Relaxed crystal structures

CaIr2Ga2 (P4/nmm), relaxed in r2SCAN:
{"group": "P4/nmm", "origin": 2, "cell": {"a": 4.233, "c": 10.132}, "sites": [["Ca", "2c", 0.25, 0.25, 0.2385], ["Ir", "2a", 0.75, 0.25, 0], ["Ir", "2c", 0.25, 0.25, 0.629], ["Ga", "2b", 0.75, 0.25, 0.5], ["Ga", "2c", 0.25, 0.25, 0.8722]]}

Ca2IrSi (R3m), relaxed in r2SCAN:
{"group": "R3m", "cell": {"a": 4.084, "c": 23.087}, "sites": [["Ca", "3a", 0, 0, 0], ["Ca", "3a", 0, 0, 0.1716], ["Ir", "3a", 0, 0, 0.4189], ["Si", "3a", 0, 0, 0.7525]]}

Ca2IrSi (Amm2), relaxed in r2SCAN:
{"group": "Amm2", "cell": {"a": 4.134, "b": 4.555, "c": 10.227}, "sites": [["Ca", "2a", 0, 0, 0.138], ["Ca", "2b", 0.5, 0, 0.848], ["Ir", "2a", 0, 0, 0.4424], ["Si", "2b", 0.5, 0, 0.541]]}

CaZr2Ir2 (I4/mmm), relaxed in r2SCAN:
{"group": "I4/mmm", "cell": {"a": 4.513, "c": 11.002}, "sites": [["Ca", "2a", 0, 0, 0], ["Zr", "4d", 0, 0.5, 0.25], ["Ir", "4e", 0, 0, 0.3838]]}

CaIrB (Cmce), relaxed in r2SCAN:
{"group": "Cmce", "cell": {"a": 8.861, "b": 7.131, "c": 6.809}, "sites": [["Ca", "8d", 0.1907, 0, 0], ["Ir", "8f", 0, 0.1441, 0.3668], ["B", "8f", 0, 0.143, 0.6695]]}

CaIrB (C2/m), relaxed in r2SCAN:
{"group": "C2/m", "cell": {"a": 10.079, "b": 3.456, "c": 5.97, "beta": 100.81}, "sites": [["Ca", "4i", 0.6099, 0, 0.326], ["Ir", "4i", 0.3227, 0, 0.1436], ["B", "4i", 0.0816, 0, 0.9368]]}

Ca2NiIr3 (R-3m), relaxed in r2SCAN:
{"group": "R-3m", "cell": {"a": 5.288, "c": 12.651}, "sites": [["Ca", "6c", 0, 0, 0.3759], ["Ni", "3a", 0, 0, 0], ["Ir", "9d", 0.5, 0, 0.5]]}

YIrGa3 (Pm-3m), relaxed in r2SCAN:
{"group": "Pm-3m", "cell": {"a": 6.389}, "sites": [["Y", "3c", 0, 0.5, 0.5], ["Ir", "3d", 0.5, 0, 0], ["Ga", "1b", 0.5, 0.5, 0.5], ["Ga", "8g", 0.2098, 0.2098, 0.2098]]}

YIrGa3 (Pnma), relaxed in r2SCAN:
{"group": "Pnma", "cell": {"a": 8.329, "b": 4.223, "c": 10.596}, "sites": [["Y", "4c", 0.7091, 0.25, 0.9752], ["Ir", "4c", 0.1032, 0.25, 0.8495], ["Ga", "4c", 0.3925, 0.25, 0.8104], ["Ga", "4c", 0.0573, 0.25, 0.0883], ["Ga", "4c", 0.8486, 0.25, 0.2833]]}

IrGa (Pm-3m), relaxed in r2SCAN:
{"group": "Pm-3m", "cell": {"a": 3.027}, "sites": [["Ir", "1a", 0, 0, 0], ["Ga", "1b", 0.5, 0.5, 0.5]]}
